Relaxed structures: MgAg2SiS4

One point defect at a time was put into MgAg2SiS4: Mg vacancy; Ag-on-Mg antisite; Mg-on-Si antisite. The perfect cell has 32 atoms. Its lattice was held, and the atoms relaxed.

MgAg2SiS4 (I-42m), relaxed in r2SCAN+D4:
{"group": "I-42m", "cell": {"a": 5.444, "c": 11.56}, "sites": [["Ag", "4d", 0, 0.5, 0.25], ["Mg", "2a", 0, 0, 0], ["S", "8i", 0.2242, 0.2242, 0.3914], ["Si", "2b", 0, 0, 0.5]]}

A neutral Mg vacancy in MgAg2SiS4 (I-42m), 32-atom cell, spin-polarized, relaxed in r2SCAN:
{"group": "I-4m2", "cell": {"a": 7.733, "c": 23.214}, "sites": [["Ag", "16j", 0.2289, 0.2534, 0.8796], ["Mg", "2b", 0, 0, 0.5], ["Mg", "2c", 0, 0.5, 0.25], ["Mg", "2d", 0, 0.5, 0.75], ["S", "8i", 0, 0.2226, 0.1948], ["S", "8i", 0, 0.2237, 0.6948], ["S", "8i", 0, 0.2649, 0.9539], ["S", "8i", 0, 0.2755, 0.4432], ["Si", "4e", 0, 0, 0.2502], ["Si", "4f", 0, 0.5, 0.5]]}

A neutral Mg vacancy in MgAg2SiS4 (I-42m), 32-atom cell, spin-polarized, relaxed in PBEsol (doubtful):
{"group": "I-4m2", "cell": {"a": 7.751, "c": 22.486}, "sites": [["Ag", "16j", 0.2291, 0.255, 0.8797], ["Mg", "2b", 0, 0, 0.5], ["Mg", "2c", 0, 0.5, 0.25], ["Mg", "2d", 0, 0.5, 0.75], ["S", "8i", 0, 0.2227, 0.1927], ["S", "8i", 0, 0.2238, 0.6932], ["S", "8i", 0, 0.2619, 0.9537], ["S", "8i", 0, 0.275, 0.4412], ["Si", "4e", 0, 0, 0.2499], ["Si", "4f", 0, 0.5, 0]]}

A neutral Mg vacancy in MgAg2SiS4 (I-42m), 32-atom cell, spin-polarized, relaxed in r2SCAN+D4:
{"group": "I-4m2", "cell": {"a": 7.699, "c": 23.12}, "sites": [["Ag", "16j", 0.2264, 0.2534, 0.8797], ["Mg", "2b", 0, 0, 0.5], ["Mg", "2c", 0, 0.5, 0.25], ["Mg", "2d", 0, 0.5, 0.75], ["S", "8i", 0, 0.223, 0.1947], ["S", "8i", 0, 0.2243, 0.6946], ["S", "8i", 0, 0.2632, 0.9549], ["S", "8i", 0, 0.2746, 0.4425], ["Si", "4e", 0, 0, 0.2503], ["Si", "4f", 0, 0.5, 0.0007]]}

A neutral Ag-on-Mg antisite in MgAg2SiS4 (I-42m), 32-atom cell, relaxed in r2SCAN:
{"group": "I-4m2", "cell": {"a": 7.733, "c": 23.214}, "sites": [["Ag", "2a", 0, 0, 0], ["Ag", "16j", 0.2481, 0.2512, 0.624], ["Mg", "2b", 0, 0, 0.5], ["Mg", "2c", 0, 0.5, 0.25], ["Mg", "2d", 0, 0.5, 0.75], ["S", "8i", 0, 0.2234, 0.696], ["S", "8i", 0, 0.224, 0.1953], ["S", "8i", 0, 0.2766, 0.4458], ["S", "8i", 0, 0.2798, 0.9455], ["Si", "4e", 0, 0, 0.2494], ["Si", "4f", 0, 0.5, 0.5006]]}

A neutral Ag-on-Mg antisite in MgAg2SiS4 (I-42m), 32-atom cell, relaxed in PBEsol:
{"group": "I-4m2", "cell": {"a": 7.751, "c": 22.486}, "sites": [["Ag", "2a", 0, 0, 0], ["Ag", "16j", 0.2478, 0.2513, 0.6241], ["Mg", "2b", 0, 0, 0.5], ["Mg", "2c", 0, 0.5, 0.25], ["Mg", "2d", 0, 0.5, 0.75], ["S", "8i", 0, 0.2237, 0.6945], ["S", "8i", 0, 0.2244, 0.1935], ["S", "8i", 0, 0.2763, 0.4442], ["S", "8i", 0, 0.2769, 0.9444], ["Si", "4e", 0, 0, 0.2492], ["Si", "4f", 0, 0.5, 0.5008]]}

A neutral Ag-on-Mg antisite in MgAg2SiS4 (I-42m), 32-atom cell, relaxed in r2SCAN+D4:
{"group": "I-4m2", "cell": {"a": 7.699, "c": 23.12}, "sites": [["Ag", "2a", 0, 0, 0], ["Ag", "16j", 0.248, 0.2509, 0.6241], ["Mg", "2b", 0, 0, 0.5], ["Mg", "2c", 0, 0.5, 0.25], ["Mg", "2d", 0, 0.5, 0.75], ["S", "8i", 0, 0.2238, 0.696], ["S", "8i", 0, 0.2245, 0.1951], ["S", "8i", 0, 0.2761, 0.4457], ["S", "8i", 0, 0.2793, 0.9454], ["Si", "4e", 0, 0, 0.2493], ["Si", "4f", 0, 0.5, 0.5006]]}

A neutral Mg-on-Si antisite in MgAg2SiS4 (I-42m), 32-atom cell, spin-polarized, relaxed in r2SCAN:
{"group": "I-4m2", "cell": {"a": 7.733, "c": 23.214}, "sites": [["Ag", "16j", 0.2399, 0.2409, 0.3752], ["Mg", "2a", 0, 0, 0], ["Mg", "4e", 0, 0, 0.2443], ["Mg", "4f", 0, 0.5, 0.5084], ["S", "8i", 0, 0.2276, 0.4473], ["S", "8i", 0, 0.2437, 0.936], ["S", "8i", 0, 0.2706, 0.6989], ["S", "8i", 0, 0.2812, 0.1937], ["Si", "2b", 0, 0, 0.5], ["Si", "2c", 0, 0.5, 0.25], ["Si", "2d", 0, 0.5, 0.75]]}

A neutral Mg-on-Si antisite in MgAg2SiS4 (I-42m), 32-atom cell, spin-polarized, relaxed in PBEsol (doubtful):
{"group": "I-4m2", "cell": {"a": 7.751, "c": 22.486}, "sites": [["Ag", "16j", 0.2405, 0.2409, 0.3746], ["Mg", "2a", 0, 0, 0], ["Mg", "4e", 0, 0, 0.2428], ["Mg", "4f", 0, 0.5, 0.5079], ["S", "8i", 0, 0.2274, 0.4455], ["S", "8i", 0, 0.244, 0.9347], ["S", "8i", 0, 0.269, 0.698], ["S", "8i", 0, 0.2818, 0.1917], ["Si", "2b", 0, 0, 0.5], ["Si", "2c", 0, 0.5, 0.25], ["Si", "2d", 0, 0.5, 0.75]]}

A neutral Mg-on-Si antisite in MgAg2SiS4 (I-42m), 32-atom cell, spin-polarized, relaxed in r2SCAN+D4:
{"group": "I-4m2", "cell": {"a": 7.699, "c": 23.12}, "sites": [["Ag", "16j", 0.2387, 0.2406, 0.3751], ["Mg", "2a", 0, 0, 0], ["Mg", "4e", 0, 0, 0.244], ["Mg", "4f", 0, 0.5, 0.5086], ["S", "8i", 0, 0.2285, 0.4474], ["S", "8i", 0, 0.2434, 0.9357], ["S", "8i", 0, 0.2699, 0.6989], ["S", "8i", 0, 0.2809, 0.1936], ["Si", "2b", 0, 0, 0.5], ["Si", "2c", 0, 0.5, 0.25], ["Si", "2d", 0, 0.5, 0.75]]}
